Relaxed surfaces of TiAl (P4/mmm)

Miller indices refer to the conventional cell with roughly a = 2.8 Å, c = 4.1 Å. A slab's termination, or an adsorbate's site, needn't be the most stable one. Unless it was free, the lattice is the bulk crystal's, which may come from another functional.

A (101) slab with O added as an adsorbate (Al16OTi16), relaxed in RPBE with the first 16 atoms held:
33
Lattice="4.996 5.6916 0 -4.996 5.6916 0 0 0 21.717" pbc="T T F"
Al -2.565 4.269 6.044
Al 2.431 4.269 6.044
Al -2.565 7.115 6.044
Al 2.431 7.115 6.044
Ti -0.06 2.846 6.169
Ti -0.06 5.692 6.169
Ti 4.936 5.692 6.169
Ti -0.06 8.537 6.169
Al 0.871 1.423 8.424
Al 0.871 4.269 8.424
Al 0.871 7.115 8.424
Al 0.871 9.96 8.424
Ti -1.625 2.846 8.459
Ti -1.625 5.692 8.459
Ti 3.371 5.692 8.459
Ti -1.625 8.537 8.459
Ti 1.724 5.687 10.72
Ti 1.723 8.542 10.72
Al -0.751 1.423 10.832
Ti 1.771 2.848 10.798
Al -0.749 4.25 10.796
Ti -3.225 5.689 10.798
Al -0.754 7.115 10.767
Al -0.749 9.98 10.796
Ti 0.117 5.726 13.023
Ti 0.117 8.503 13.023
Al -2.304 4.208 13.14
Al 2.692 4.329 13.14
Al 2.617 7.115 13.097
Ti 0.21 2.821 13.154
Ti -4.787 5.716 13.153
Al -2.308 7.114 13.28
O 1 1.423 14.23

A (101) slab with O added as an adsorbate (Al16OTi16), relaxed in RPBE with the first 16 atoms held:
33
Lattice="4.996 5.6916 0 -4.996 5.6916 0 0 0 21.717" pbc="T T F"
Al -2.565 4.269 6.044
Al 2.431 4.269 6.044
Al -2.565 7.115 6.044
Al 2.431 7.115 6.044
Ti -0.06 2.846 6.169
Ti -0.06 5.692 6.169
Ti 4.936 5.692 6.169
Ti -0.06 8.537 6.169
Al 0.871 1.423 8.424
Al 0.871 4.269 8.424
Al 0.871 7.115 8.424
Al 0.871 9.96 8.424
Ti -1.625 2.846 8.459
Ti -1.625 5.692 8.459
Ti 3.371 5.692 8.459
Ti -1.625 8.537 8.459
Ti 1.75 5.695 10.743
Ti 1.75 8.534 10.743
Al -0.736 1.423 10.79
Ti 1.783 2.844 10.796
Al -0.742 4.251 10.788
Ti -3.213 5.694 10.796
Al -0.745 7.115 10.762
Al -0.742 9.978 10.788
Ti 0.174 2.851 13.065
Ti -4.822 5.687 13.065
Ti 0.101 5.714 13.072
Al 2.722 7.115 13.105
Ti 0.101 8.515 13.072
Al -2.362 4.201 13.152
Al 2.634 4.337 13.152
Al -2.472 7.115 13.306
O -0.771 7.115 14.121
